Relaxed crystal structures

Y2Cu3Zn14 (R-3m), no spin, relaxed in r2SCAN:
{"group": "R-3m", "cell": {"a": 8.76, "c": 12.861}, "sites": [["Y", "6c", 0, 0, 0.3375], ["Zn", "6c", 0, 0, 0.1019], ["Cu", "9d", 0.5, 0, 0.5], ["Zn", "18f", 0.2947, 0, 0], ["Zn", "18h", 0.1663, 0.8337, 0.4859]]}

Y2Os3Al (R-3m), relaxed in r2SCAN:
{"group": "R-3m", "cell": {"a": 5.408, "c": 38.51}, "sites": [["Y", "6c", 0, 0, 0.3183], ["Y", "6c", 0, 0, 0.2368], ["Y", "6c", 0, 0, 0.4593], ["Al", "3a", 0, 0, 0], ["Al", "6c", 0, 0, 0.1105], ["Os", "9d", 0.5, 0, 0.5], ["Os", "18h", 0.1713, 0.8287, 0.0555]]}

Y2Co3Al (R-3m), relaxed in r2SCAN:
{"group": "R-3m", "cell": {"a": 5.178, "c": 39.008}, "sites": [["Y", "6c", 0, 0, 0.3184], ["Y", "6c", 0, 0, 0.2389], ["Y", "6c", 0, 0, 0.4599], ["Al", "3a", 0, 0, 0], ["Al", "6c", 0, 0, 0.1109], ["Co", "9d", 0.5, 0, 0.5], ["Co", "18h", 0.1721, 0.8279, 0.0554]]}

La2Y4Os9Al3 (R-3m), relaxed in r2SCAN:
{"group": "R-3m", "cell": {"a": 5.457, "c": 38.761}, "sites": [["Y", "6c", 0, 0, 0.3178], ["La", "6c", 0, 0, 0.2366], ["Y", "6c", 0, 0, 0.4592], ["Al", "3a", 0, 0, 0], ["Al", "6c", 0, 0, 0.1102], ["Os", "9d", 0.5, 0, 0.5], ["Os", "18h", 0.1717, 0.8283, 0.0545]]}

Lu4Y2Os9Al3 (R-3m), relaxed in r2SCAN:
{"group": "R-3m", "cell": {"a": 5.373, "c": 38.026}, "sites": [["Lu", "6c", 0, 0, 0.3186], ["Y", "6c", 0, 0, 0.2369], ["Lu", "6c", 0, 0, 0.4593], ["Al", "3a", 0, 0, 0], ["Al", "6c", 0, 0, 0.1102], ["Os", "9d", 0.5, 0, 0.5], ["Os", "18h", 0.172, 0.828, 0.055]]}

Ca4Y2Mg3Al9 (R-3m), no spin, relaxed in r2SCAN:
{"group": "R-3m", "cell": {"a": 5.76, "c": 41.566}, "sites": [["Y", "6c", 0, 0, 0.3175], ["Ca", "6c", 0, 0, 0.2368], ["Ca", "6c", 0, 0, 0.4591], ["Mg", "3a", 0, 0, 0], ["Mg", "6c", 0, 0, 0.1092], ["Al", "9d", 0.5, 0, 0.5], ["Al", "18h", 0.1737, 0.8263, 0.0535]]}

Li3Ca4Y2Al9 (R-3m), relaxed in r2SCAN:
{"group": "R-3m", "cell": {"a": 5.667, "c": 41.288}, "sites": [["Ca", "6c", 0, 0, 0.3185], ["Y", "6c", 0, 0, 0.237], ["Ca", "6c", 0, 0, 0.4595], ["Li", "3a", 0, 0, 0], ["Li", "6c", 0, 0, 0.1115], ["Al", "9d", 0.5, 0, 0.5], ["Al", "18h", 0.1674, 0.8326, 0.0571]]}
